Relaxed structures: Fd-3m YIr2(111) on C2/m CuNbO3(021)

3 cells of YIr2(111) on 1 of CuNbO3(021), with [11-2] along [1-12]; the film is strained by +3.3% and −1.4% in the plane and −0.5% along its normal. The learned potential PET-MAD placed the film on the substrate, for up to three pairs of terminations. DFT then relaxed up to 6 Å on each side of the interface, with the rest of the substrate held and the rest of the film rigid, and the same atoms of each slab alone.

The interface (28 Cu, 36 Ir, 28 Nb, 84 O and 18 Y atoms), relaxed in r2SCAN+rVV10:
194
Lattice="9.0895 0 0 -4.417 8.2236 0 0 0 51.2" pbc="T T F"
O -1.269 3.299 6.875
O 4.749 2.511 7.138
O 2.204 0.857 7.481
Cu 8.178 1.591 7.564
Cu 5.404 0.882 7.753
O -2.238 6.21 7.921
O 4.288 8.059 8.112
Nb -1.407 4.525 8.203
O 3.634 5.245 8.324
O 1.595 7.497 8.403
Nb 4.434 3.556 8.56
Nb -2.872 7.988 8.623
O 0.232 4.67 8.965
O 6.231 3.745 9.321
Nb 3.035 6.884 9.293
Cu 0.566 2.957 9.502
O 3.445 2.561 9.697
Cu 6.821 2.005 9.804
O -1.31 7.978 10.011
O 1.011 1.261 10.072
O 4.927 7.025 10.4
O 7.333 0.363 10.507
O 2.406 5.823 10.864
Cu -0.698 6.459 10.903
Nb 3.016 1.336 11.213
Cu 5.609 5.618 11.332
Nb -0.176 0.466 11.64
O -0.08 4.903 11.731
O 2.255 3.08 11.908
O 4.619 1.316 12.05
O 6.198 4.105 12.127
O -0.6 2.197 12.267
O 1.749 0.437 12.382
Nb 1.827 4.814 12.375
Cu 0.687 7.962 12.785
Nb -1.312 3.885 12.959
Cu -1.975 7.111 13.149
O 3.932 7.612 13.067
O 3.426 4.923 13.58
O 1.369 6.482 13.622
O 0.699 4.045 14.014
O -1.359 5.605 14.056
Cu 4.043 3.417 14.487
O 7.224 2.916 14.569
Nb 3.38 6.643 14.677
Cu 1.381 2.566 14.851
O 4.736 1.867 15.254
Nb 0.241 5.715 15.261
O 7.084 0.107 15.369
O 1.931 1.037 15.631
O 4.928 6.494 15.574
O -0.225 7.423 15.836
Nb 6.618 1.816 15.944
O 2.123 5.664 15.951
Cu 5.478 4.965 16.354
Nb 3.479 0.888 16.529
O -0.365 4.615 16.636
Cu 2.816 4.114 16.718
O -0.872 1.926 17.149
O 6.16 3.485 17.191
O 5.49 1.048 17.584
O 3.433 2.607 17.625
Cu 8.834 0.42 18.056
O -1.49 8.142 18.139
Nb -0.918 3.646 18.246
Cu 1.755 7.792 18.42
Nb 5.032 2.717 18.83
O 5.11 7.093 18.823
O -1.631 5.334 18.938
O 0.63 3.496 19.143
O 2.306 6.263 19.2
O 4.567 4.426 19.406
O 6.915 2.666 19.52
Nb -2.097 7.043 19.514
Cu 1.18 1.968 19.923
Nb 3.854 6.114 20.098
O 4.426 1.618 20.205
Cu 7.608 1.117 20.288
O -0.497 7.152 20.719
O 1.862 0.488 20.76
O -3.224 6.275 21.153
O 3.807 7.834 21.194
Cu 0.12 5.646 21.625
O 3.301 5.145 21.708
Nb 3.873 0.649 21.815
Cu -2.543 4.795 21.99
O 0.812 4.096 22.393
Nb -3.682 7.944 22.399
O 3.161 2.337 22.508
O 5.421 0.499 22.713
O 7.098 3.266 22.77
O 0.269 1.429 22.975
Nb 2.695 4.045 23.083
O -1.8 7.893 23.09
Cu 1.555 7.194 23.493
Nb -0.444 3.117 23.667
O 4.801 6.844 23.775
Cu -1.107 6.343 23.857
O 4.295 4.155 24.288
O 2.237 5.714 24.329
O 1.567 3.277 24.722
O -0.491 4.837 24.764
Cu 4.911 2.649 25.195
O -0.997 2.148 25.277
Nb 4.248 5.875 25.385
Cu 2.249 1.798 25.559
O 2.836 0.179 26.035
O 5.604 1.099 25.962
Nb 1.086 4.845 26.02
O 3.588 7.588 26.113
O 5.819 5.786 26.254
O 0.735 6.641 26.356
Nb 7.494 1.045 26.693
O 2.98 4.895 26.672
Nb 4.315 0.011 27.036
Cu 6.291 4.251 27.035
Cu 3.55 3.277 27.343
O 0.425 3.968 27.561
O 6.926 2.787 27.881
O -0.152 1.209 28.078
O 6.246 0.276 28.235
O 4.016 1.714 28.219
O -0.865 7.046 28.368
Cu 4.923 7.677 28.766
Nb -0.142 2.91 29.2
Cu 2.281 6.976 29.223
Nb 5.606 2.104 29.275
O 5.706 5.932 29.434
Nb -1.582 6.258 29.862
O 1.264 2.322 30.229
O -0.294 4.846 30.165
O 7.486 2.536 30.308
O 4.889 3.581 30.326
O 2.582 5.537 30.357
O 5.581 0.953 30.692
O 4.356 7.583 30.763
O -1.503 7.667 30.965
Nb 4.426 5.592 31.183
Cu 2.709 2.931 31.52
Cu 2.665 8.221 31.653
Y 1.172 0.495 31.861
Y 1.1 5.417 31.941
Y 5.968 2.714 32.168
Ir 5.812 5.58 33.263
Ir 3.495 4.185 33.541
Ir 3.5 6.913 33.633
Ir 5.671 0.037 33.734
Ir 1.199 2.899 33.691
Ir 8.001 1.365 33.802
Ir 3.477 1.547 33.775
Ir -1.107 4.23 33.791
Ir -1.032 6.87 33.775
Y 1.146 0.043 35.219
Y 5.727 2.854 35.34
Y 1.286 5.576 35.254
Ir 4.292 5.534 35.726
Ir 4.153 0.08 35.828
Ir -0.308 2.803 35.818
Y 7.181 0.068 36.374
Y 2.672 2.788 36.367
Y -1.781 5.564 36.362
Ir 2.674 0.07 37.948
Ir 4.964 1.442 37.947
Ir 7.261 2.811 37.948
Ir 0.462 4.183 37.947
Ir 2.759 5.552 37.948
Ir 5.049 6.924 37.947
Ir 0.42 1.434 37.955
Ir 5.008 4.175 37.955
Ir 0.506 6.916 37.955
Y 7.205 0.067 39.617
Y 2.703 2.809 39.617
Y -1.799 5.55 39.617
Ir 1.129 0.059 40.106
Ir 5.716 2.8 40.106
Ir 1.214 5.541 40.106
Y 4.144 0.056 40.641
Y -0.358 2.797 40.641
Y 4.229 5.538 40.641
Ir 8.696 0.063 42.296
Ir 1.883 1.417 42.265
Ir 6.416 1.424 42.282
Ir 4.193 2.804 42.296
Ir 1.914 4.165 42.282
Ir 6.471 4.158 42.265
Ir -0.309 5.546 42.296
Ir -2.589 6.906 42.282
Ir 1.968 6.899 42.265
Y 4.121 0.052 43.897
Y -0.381 2.793 43.897
Y 4.206 5.534 43.897
Ir 7.127 0.036 44.325
Ir 2.624 2.778 44.325
Ir -1.878 5.519 44.325

The slab of C2/m CuNbO3(021) alone (28 Cu, 28 Nb and 84 O atoms), relaxed in r2SCAN+rVV10:
140
Lattice="9.0895 0 0 -4.417 8.2236 0 0 0 38.4" pbc="T T F"
O -1.269 3.299 6.896
O 4.749 2.511 7.159
O 2.204 0.857 7.503
Cu 8.178 1.591 7.585
Cu 5.404 0.882 7.774
O -2.238 6.21 7.942
O 4.288 8.059 8.133
Nb -1.407 4.525 8.225
O 3.634 5.245 8.345
O 1.595 7.497 8.425
Nb 4.434 3.556 8.581
Nb -2.872 7.988 8.644
O 0.232 4.67 8.986
O 6.231 3.745 9.342
Nb 3.035 6.884 9.315
Cu 0.566 2.957 9.524
O 3.445 2.561 9.719
Cu 6.821 2.005 9.826
O -1.31 7.978 10.032
O 1.011 1.261 10.093
O 4.927 7.025 10.421
O 7.333 0.363 10.528
O 2.406 5.823 10.885
Cu -0.698 6.459 10.924
Nb 3.016 1.336 11.234
Cu 5.609 5.618 11.354
Nb -0.176 0.466 11.662
O -0.08 4.903 11.752
O 2.255 3.08 11.929
O 4.619 1.316 12.071
O 6.198 4.105 12.149
O -0.6 2.197 12.288
O 1.749 0.437 12.403
Nb 1.827 4.814 12.397
Cu 0.687 7.962 12.806
Nb -1.312 3.885 12.981
O 3.932 7.612 13.088
Cu -1.975 7.111 13.171
O 3.426 4.923 13.601
O 1.369 6.482 13.643
O 0.699 4.045 14.036
O -1.359 5.605 14.077
Cu 4.043 3.417 14.508
O 7.224 2.916 14.591
Nb 3.38 6.643 14.698
Cu 1.381 2.566 14.873
O 4.736 1.867 15.275
Nb 0.241 5.715 15.282
O 7.084 0.107 15.39
O 4.928 6.494 15.595
O 1.931 1.037 15.652
O -0.225 7.423 15.858
Nb 6.618 1.816 15.966
O 2.123 5.664 15.973
Cu 5.478 4.965 16.375
Nb 3.479 0.888 16.55
Cu 2.816 4.114 16.74
O -0.365 4.615 16.657
O -0.872 1.926 17.171
O 6.16 3.485 17.212
O 5.49 1.048 17.605
O 3.433 2.607 17.646
Cu 8.834 0.42 18.077
O -1.49 8.142 18.16
Nb -0.918 3.646 18.267
Cu 1.755 7.792 18.442
O 5.11 7.093 18.845
Nb 5.032 2.717 18.851
O -1.631 5.334 18.96
O 0.63 3.496 19.165
O 2.306 6.263 19.222
O 4.567 4.426 19.427
O 6.915 2.666 19.542
Nb -2.097 7.043 19.535
Cu 1.18 1.968 19.945
Nb 3.854 6.114 20.119
O 4.426 1.618 20.227
Cu 7.608 1.117 20.309
O -0.497 7.152 20.74
O 1.862 0.488 20.782
O -3.224 6.275 21.174
O 3.807 7.834 21.216
Cu 0.12 5.646 21.647
O 3.301 5.145 21.729
Nb 3.873 0.649 21.837
Cu -2.543 4.795 22.011
O 0.812 4.096 22.414
Nb -3.682 7.944 22.421
O 3.161 2.337 22.529
O 5.421 0.499 22.734
O 7.098 3.266 22.791
O 0.269 1.429 22.996
Nb 2.695 4.045 23.105
O -1.8 7.893 23.111
Cu 1.555 7.194 23.514
Nb -0.444 3.117 23.689
O 4.801 6.844 23.796
Cu -1.107 6.343 23.878
O 4.295 4.155 24.309
O 2.237 5.714 24.351
O 1.567 3.277 24.744
O -0.491 4.837 24.785
Cu 4.911 2.649 25.216
O -0.997 2.148 25.299
Nb 4.248 5.875 25.406
Cu 2.249 1.798 25.58
O 5.604 1.099 25.983
Nb 1.089 4.914 26.035
O 5.819 5.62 26.237
O 3.593 7.572 26.17
O 2.742 0.218 26.306
O 0.682 6.663 26.485
Nb 7.519 1.082 26.732
O 3.003 4.854 26.65
Cu 6.4 4.132 27.066
Nb 4.336 0.186 27.152
Cu 3.649 3.282 27.429
O 0.497 3.922 27.534
O 0.01 1.168 27.895
O 7.084 2.725 27.992
O 6.331 0.27 28.295
O 4.232 1.775 28.353
Cu -3.889 7.739 28.565
O -0.527 7.207 28.685
Cu 2.388 6.815 28.863
Nb -0.131 2.855 29.121
O 5.789 6.019 29.065
O 2.694 5.111 29.424
Nb 5.777 1.771 29.747
Nb -1.508 6.206 29.832
O 1.304 2.241 30.014
O -0.737 4.497 30.064
Nb 4.333 5.233 30.186
O 7.709 1.676 30.271
O 5.166 3.541 30.444
Cu 1.924 0.642 30.643
Cu 3.833 8.146 30.798
O 5.129 0.654 30.872
O -1.847 7.242 31.253
O 4.23 6.462 31.505

The interface (28 Cu, 36 Ir, 28 Nb, 84 O and 18 Y atoms), relaxed in r2SCAN+rVV10:
194
Lattice="9.0895 0 0 -4.417 8.2236 0 0 0 50.4" pbc="T T F"
O -1.269 3.299 6.981
O 4.749 2.511 7.244
O 2.204 0.857 7.588
Cu 8.178 1.591 7.67
Cu 5.404 0.882 7.859
O -2.238 6.21 8.027
O 4.288 8.059 8.218
Nb -1.407 4.525 8.309
O 3.634 5.245 8.43
O 1.595 7.497 8.51
Nb 4.434 3.556 8.666
Nb -2.872 7.988 8.729
O 0.232 4.67 9.071
O 6.231 3.745 9.427
Nb 3.035 6.884 9.399
Cu 0.566 2.957 9.609
O 3.445 2.561 9.804
Cu 6.821 2.005 9.911
O -1.31 7.978 10.117
O 1.011 1.261 10.178
O 4.927 7.025 10.506
O 7.333 0.363 10.613
O 2.406 5.823 10.97
Cu -0.698 6.459 11.009
Nb 3.016 1.336 11.319
Cu 5.609 5.618 11.439
Nb -0.176 0.466 11.746
O -0.08 4.903 11.837
O 2.255 3.08 12.014
O 4.619 1.316 12.156
O 6.198 4.105 12.234
O -0.6 2.197 12.373
O 1.749 0.437 12.488
Nb 1.827 4.814 12.481
Cu 0.687 7.962 12.891
Nb -1.312 3.885 13.066
O 3.932 7.612 13.173
Cu -1.975 7.111 13.255
O 3.426 4.923 13.686
O 1.369 6.482 13.728
O 0.699 4.045 14.121
O -1.359 5.605 14.162
Cu 4.043 3.417 14.593
O 7.224 2.916 14.675
Nb 3.38 6.643 14.783
Cu 1.381 2.566 14.957
O 4.736 1.867 15.36
Nb 0.241 5.715 15.367
O 7.084 0.107 15.475
O 1.931 1.037 15.737
O 4.928 6.494 15.68
O -0.225 7.423 15.942
Nb 6.618 1.816 16.051
O 2.123 5.664 16.057
Cu 5.478 4.965 16.46
Nb 3.479 0.888 16.635
O -0.365 4.615 16.742
Cu 2.816 4.114 16.825
O -0.872 1.926 17.256
O 6.16 3.485 17.297
O 5.49 1.048 17.69
O 3.433 2.607 17.731
Cu 8.834 0.42 18.162
O -1.49 8.142 18.245
Nb -0.918 3.646 18.352
Cu 1.755 7.792 18.527
Nb 5.032 2.717 18.936
O 5.11 7.093 18.93
O -1.631 5.334 19.044
O 0.63 3.496 19.25
O 2.306 6.263 19.307
O 4.567 4.426 19.512
O 6.915 2.666 19.627
Nb -2.097 7.043 19.62
Cu 1.18 1.968 20.03
Nb 3.854 6.114 20.204
O 4.426 1.618 20.311
Cu 7.608 1.117 20.394
O -0.497 7.152 20.825
O 1.862 0.488 20.866
O -3.224 6.275 21.259
O 3.807 7.834 21.301
Cu 0.12 5.646 21.732
O 3.301 5.145 21.814
Nb 3.873 0.649 21.921
Cu -2.543 4.795 22.096
O 0.812 4.096 22.499
Nb -3.682 7.944 22.505
O 3.161 2.337 22.614
O 5.421 0.499 22.819
O 7.098 3.266 22.876
O 0.269 1.429 23.081
Nb 2.695 4.045 23.189
O -1.8 7.893 23.196
Cu 1.555 7.194 23.599
Nb -0.444 3.117 23.773
O 4.801 6.844 23.881
Cu -1.107 6.343 23.963
O 4.295 4.155 24.394
O 2.237 5.714 24.436
O 1.567 3.277 24.828
O -0.491 4.837 24.87
Cu 4.911 2.649 25.301
O -0.997 2.148 25.383
Nb 4.248 5.875 25.491
Cu 2.249 1.798 25.665
O 5.604 1.099 26.068
Nb 1.102 4.913 26.05
O 3.562 7.579 26.194
O 2.7 0.223 26.395
O 5.785 5.699 26.422
O 0.575 6.625 26.63
Nb 7.496 1.058 26.765
O 2.966 4.955 26.806
Nb 4.294 0.063 27.219
Cu 6.291 4.181 27.244
Cu 3.753 3.419 27.454
O 0.46 3.944 27.602
O -0.116 1.124 28.097
O 6.988 2.702 28.087
O 6.269 0.245 28.354
O 4.204 1.841 28.4
Cu -4.059 7.637 28.71
O -0.619 7.387 28.944
Cu 2.178 6.794 29.024
Nb -0.294 3.04 29.078
Cu 2.645 2.194 29.285
O 5.571 6.016 29.505
Nb 5.795 1.689 29.733
O -1.064 4.577 29.996
Nb -1.738 6.45 30.103
O 1.131 2.459 30.214
O 2.057 5.369 30.152
O 5.342 3.451 30.261
O 7.594 1.96 30.512
Nb 3.883 4.909 30.57
Cu 8.31 0.222 30.745
O 5.289 0.703 31.261
O 3.927 6.735 31.438
O -2.391 7.789 31.381
Y 1.726 6.815 31.996
Y 6.782 3.912 32.074
Y 1.901 1.583 32.187
Ir -1.122 6.65 32.694
Ir 8.192 1.628 32.828
Ir 3.627 4.039 32.785
Y 5.084 6.85 33.299
Y 5.03 1.353 33.463
Y 0.584 4.143 33.604
Ir 0.597 6.828 34.794
Ir 7.299 0.014 34.863
Ir 2.867 5.463 34.938
Ir -1.655 8.188 34.908
Ir 0.498 1.321 34.965
Ir 2.82 2.721 34.997
Ir 7.334 2.701 35.047
Ir 5.106 4.101 34.955
Ir -1.684 5.458 34.983
Y 5.123 6.834 36.609
Y 5.05 1.35 36.669
Y 0.551 4.098 36.728
Ir 2.09 6.878 37.013
Ir 2.037 1.328 37.066
Ir 6.625 4.161 37.093
Y 8.098 1.369 37.638
Y 3.596 4.11 37.638
Y -0.906 6.851 37.638
Ir 1.289 0.024 39.27
Ir 3.555 1.369 39.279
Ir 1.329 2.725 39.28
Ir 5.876 2.765 39.27
Ir -0.947 4.111 39.279
Ir 1.374 5.506 39.27
Ir 5.916 5.466 39.28
Ir 3.64 6.852 39.279
Ir 1.414 8.207 39.28
Y 8.14 1.378 40.907
Y 3.638 4.119 40.907
Y -0.865 6.861 40.907
Ir 5.113 1.387 41.36
Ir 0.611 4.128 41.36
Ir 5.198 6.869 41.36
Y 2.102 1.384 42.224
Y 6.69 4.125 42.224
Y 2.188 6.867 42.224
Ir -0.166 2.713 43.441
Ir 4.421 5.454 43.441
Ir -0.081 8.196 43.441
Ir 8.887 0.041 43.461
Ir 6.646 1.38 43.468
Ir 4.385 2.783 43.461
Ir 2.144 4.121 43.468
Ir -0.117 5.524 43.461
Ir -2.358 6.862 43.468

The strained slab of Fd-3m YIr2(111) alone (36 Ir and 18 Y atoms), relaxed in r2SCAN+rVV10:
54
Lattice="9.0895 0 0 -4.417 8.2236 0 0 0 25.6" pbc="T T F"
Y 1.912 1.31 7.198
Y 6.499 4.052 7.198
Y 1.997 6.793 7.198
Ir 8.019 1.326 7.655
Ir 3.517 4.067 7.655
Ir -0.986 6.809 7.655
Y 5.012 1.343 8.381
Y 0.51 4.084 8.381
Y 5.097 6.825 8.381
Ir 0.459 1.353 9.827
Ir 7.317 2.697 9.832
Ir 5.047 4.094 9.827
Ir 2.815 5.438 9.832
Ir 0.544 6.835 9.827
Ir -1.687 8.179 9.832
Ir 2.784 2.737 9.86
Ir -1.718 5.479 9.86
Ir 2.869 8.22 9.86
Y 5.017 1.34 11.576
Y 0.515 4.082 11.576
Y 5.102 6.823 11.576
Ir 2.006 1.347 11.956
Ir 6.593 4.088 11.956
Ir 2.091 6.83 11.956
Y 8.073 1.35 12.541
Y 3.571 4.091 12.541
Y -0.932 6.832 12.541
Ir 1.263 0.006 14.173
Ir 3.529 1.351 14.181
Ir 1.303 2.707 14.182
Ir 5.85 2.747 14.173
Ir -0.973 4.092 14.181
Ir 5.89 5.448 14.182
Ir 1.348 5.488 14.173
Ir 3.614 6.833 14.181
Ir 1.388 8.189 14.182
Y 8.114 1.36 15.81
Y 3.612 4.101 15.81
Y -0.89 6.842 15.81
Ir 5.088 1.368 16.263
Ir 0.585 4.109 16.263
Ir 5.173 6.851 16.263
Y 2.077 1.366 17.126
Y 6.664 4.107 17.126
Y 2.162 6.848 17.126
Ir -0.192 2.695 18.344
Ir 4.395 5.436 18.344
Ir -0.107 8.177 18.344
Ir 8.862 0.023 18.364
Ir 6.62 1.361 18.37
Ir 4.359 2.764 18.364
Ir 2.118 4.102 18.37
Ir -0.143 5.505 18.364
Ir -2.384 6.843 18.37

The interface (28 Cu, 36 Ir, 28 Nb, 84 O and 18 Y atoms), relaxed in r2SCAN+rVV10:
194
Lattice="9.0895 0 0 -4.417 8.2236 0 0 0 50.4" pbc="T T F"
O -1.269 3.299 6.587
O 4.749 2.511 6.85
O 2.204 0.857 7.194
Cu 8.178 1.591 7.277
Cu 5.404 0.882 7.466
O -2.238 6.21 7.633
O 4.288 8.059 7.825
Nb -1.407 4.525 7.916
O 3.634 5.245 8.037
O 1.595 7.497 8.116
Nb 4.434 3.556 8.272
Nb -2.872 7.988 8.335
O 0.232 4.67 8.678
O 6.231 3.745 9.034
Nb 3.035 6.884 9.006
Cu 0.566 2.957 9.215
O 3.445 2.561 9.41
Cu 6.821 2.005 9.517
O -1.31 7.978 9.723
O 1.011 1.261 9.784
O 4.927 7.025 10.112
O 7.333 0.363 10.22
O 2.406 5.823 10.576
Cu -0.698 6.459 10.615
Nb 3.016 1.336 10.926
Cu 5.609 5.618 11.045
Nb -0.176 0.466 11.353
O -0.08 4.903 11.444
O 2.255 3.08 11.62
O 4.619 1.316 11.763
O 6.198 4.105 11.84
O -0.6 2.197 11.98
O 1.749 0.437 12.095
Nb 1.827 4.814 12.088
Cu 0.687 7.962 12.497
Nb -1.312 3.885 12.672
O 3.932 7.612 12.779
Cu -1.975 7.111 12.862
O 3.426 4.923 13.293
O 1.369 6.482 13.334
O 0.699 4.045 13.727
O -1.359 5.605 13.768
Cu 4.043 3.417 14.199
O 7.224 2.916 14.282
Nb 3.38 6.643 14.389
Cu 1.381 2.566 14.564
O 4.736 1.867 14.967
Nb 0.241 5.715 14.973
O 7.084 0.107 15.082
O 1.931 1.037 15.344
O 4.928 6.494 15.287
O -0.225 7.423 15.549
Nb 6.618 1.816 15.657
O 2.123 5.664 15.664
Cu 5.478 4.965 16.067
Nb 3.479 0.888 16.241
O -0.365 4.615 16.349
Cu 2.816 4.114 16.431
O -0.872 1.926 16.862
O 6.16 3.485 16.903
O 5.49 1.048 17.296
O 3.433 2.607 17.338
Cu 8.834 0.42 17.769
O -1.49 8.142 17.851
Nb -0.918 3.646 17.959
Cu 1.755 7.792 18.133
Nb 5.032 2.717 18.543
O 5.11 7.093 18.536
O -1.631 5.334 18.651
O 0.63 3.496 18.856
O 2.306 6.263 18.913
O 4.567 4.426 19.118
O 6.915 2.666 19.233
Nb -2.097 7.043 19.227
Cu 1.18 1.968 19.636
Nb 3.854 6.114 19.811
O 4.426 1.618 19.918
Cu 7.608 1.117 20
O -0.497 7.152 20.431
O 1.862 0.488 20.473
O -3.224 6.275 20.866
O 3.807 7.834 20.907
Cu 0.12 5.646 21.338
O 3.301 5.145 21.42
Nb 3.873 0.649 21.528
Cu -2.543 4.795 21.702
O 0.812 4.096 22.105
Nb -3.682 7.944 22.112
O 3.161 2.337 22.22
O 5.421 0.499 22.425
O 7.098 3.266 22.482
O 0.269 1.429 22.687
Nb 2.695 4.045 22.796
O -1.8 7.893 22.802
Cu 1.555 7.194 23.205
Nb -0.444 3.117 23.38
O 4.801 6.844 23.487
Cu -1.107 6.343 23.57
O 4.295 4.155 24.001
O 2.237 5.714 24.042
O 1.567 3.277 24.435
O -0.491 4.837 24.476
Cu 4.911 2.649 24.907
O -0.997 2.148 24.99
Nb 4.248 5.875 25.097
Cu 2.249 1.798 25.272
O 5.604 1.099 25.675
Nb 1.104 4.907 25.676
O 5.851 5.625 25.851
O 3.652 7.594 25.864
O 2.768 0.258 26.014
O 0.723 6.692 25.979
Nb 7.478 1.072 26.399
O 2.989 4.866 26.403
Cu 6.26 4.137 26.777
Nb -0.087 8.197 26.873
Cu 3.696 3.292 27.13
O 0.319 4.141 27.221
O -0.093 1.413 27.657
O 6.883 2.716 27.734
O 6.356 0.138 27.938
O 4.224 1.705 28.087
Cu -3.934 7.959 28.13
O -0.627 7.028 28.251
O -3.347 6.254 28.561
Cu 2.232 6.676 28.743
Nb -0.392 3.181 28.759
Cu 2.674 2.032 29.094
Nb 5.834 1.568 29.393
O 1.144 2.814 29.765
O -1.093 4.743 29.796
Nb 4.474 5.296 29.784
Nb -1.849 6.629 29.752
O 5.256 3.553 29.902
O 2.554 5.243 29.913
O 7.647 2.026 30.071
O 2.596 0.234 30.186
O 1.076 8.068 30.286
O 4.002 7.267 30.602
Cu 8.418 0.875 31.695
Ir 1.125 3.62 31.696
Y 6.958 3.724 31.704
Ir 5.53 6.377 31.757
Y 2.187 6.597 31.776
Ir 5.412 1.078 31.882
Y 2.49 0.973 32.197
Ir 0.176 2.345 33.706
Ir 0.239 5.05 33.696
Ir -1.931 6.357 33.722
Ir 2.554 3.723 33.79
Ir 4.868 7.841 33.835
Ir 6.997 1.016 33.875
Ir 4.661 2.303 33.943
Ir 4.803 5.088 33.94
Ir 0.27 7.822 33.974
Y 7.06 3.716 35.303
Y 2.55 6.488 35.306
Y 2.429 0.982 35.458
Ir -0.541 1.039 35.991
Ir 4.033 3.819 36.036
Ir -0.45 6.407 35.995
Y 1.031 3.759 36.432
Y 5.53 1.002 36.529
Y -3.456 6.465 36.473
Ir 0.981 0.968 38.137
Ir 3.278 2.337 38.137
Ir 7.822 2.345 38.144
Ir 5.569 3.709 38.137
Ir -1.224 5.079 38.137
Ir 3.32 5.086 38.144
Ir 1.066 6.45 38.137
Ir -1.183 7.827 38.144
Ir 3.363 7.82 38.137
Y 5.533 0.971 39.737
Y 1.031 3.712 39.737
Y 5.618 6.453 39.737
Ir 2.527 0.979 40.328
Ir -1.975 3.72 40.328
Ir 2.612 6.461 40.328
Y -0.491 0.985 40.7
Y 4.097 3.726 40.7
Y -0.405 6.467 40.7
Ir 4.092 0.989 42.431
Ir 6.338 2.317 42.426
Ir 1.796 2.398 42.432
Ir -0.41 3.73 42.431
Ir -2.706 5.139 42.432
Ir 1.836 5.058 42.426
Ir 4.177 6.471 42.431
Ir -2.666 7.8 42.426
Ir 1.881 7.88 42.432
Y -0.473 0.99 43.829
Y 4.114 3.731 43.829
Y -0.388 6.473 43.829

The strained slab of Fd-3m YIr2(111) alone (36 Ir and 18 Y atoms), relaxed in r2SCAN+rVV10:
54
Lattice="9.0895 0 0 -4.417 8.2236 0 0 0 25.6" pbc="T T F"
Ir 5.473 0.934 6.769
Ir 0.97 3.675 6.769
Ir 5.558 6.415 6.769
Y 2.441 1.005 7.179
Y 7.028 3.745 7.178
Y 2.526 6.486 7.179
Ir 7.028 1.016 8.798
Ir 0.205 2.325 8.826
Ir 2.525 3.757 8.799
Ir 4.791 5.067 8.826
Ir -1.977 6.5 8.798
Ir 0.29 7.808 8.826
Ir 4.737 2.305 8.882
Ir 0.236 5.047 8.882
Ir 4.822 7.788 8.882
Y 2.466 0.966 10.453
Y 7.053 3.707 10.452
Y 2.551 6.448 10.453
Ir 8.552 0.963 10.988
Ir 4.049 3.704 10.988
Ir -0.453 6.445 10.987
Y 5.534 0.973 11.475
Y 1.031 3.715 11.475
Y 5.619 6.456 11.475
Ir 0.979 0.981 13.141
Ir 3.276 2.35 13.14
Ir 7.82 2.358 13.148
Ir 5.566 3.722 13.141
Ir -1.226 5.092 13.14
Ir 3.317 5.099 13.148
Ir 1.064 6.463 13.141
Ir -1.185 7.84 13.148
Ir 3.361 7.833 13.14
Y 5.531 0.984 14.741
Y 1.029 3.725 14.741
Y -3.473 6.466 14.741
Ir 2.525 0.992 15.332
Ir -1.977 3.733 15.332
Ir 2.61 6.474 15.332
Y -0.493 0.998 15.704
Y 4.094 3.739 15.704
Y -0.408 6.48 15.704
Ir 4.09 1.002 17.434
Ir 6.336 2.33 17.43
Ir 1.794 2.411 17.436
Ir -0.412 3.743 17.434
Ir 1.833 5.071 17.43
Ir -2.708 5.152 17.436
Ir 4.175 6.484 17.434
Ir -2.669 7.813 17.43
Ir 1.879 7.893 17.436
Y -0.475 1.003 18.833
Y 4.112 3.744 18.833
Y -0.39 6.486 18.833
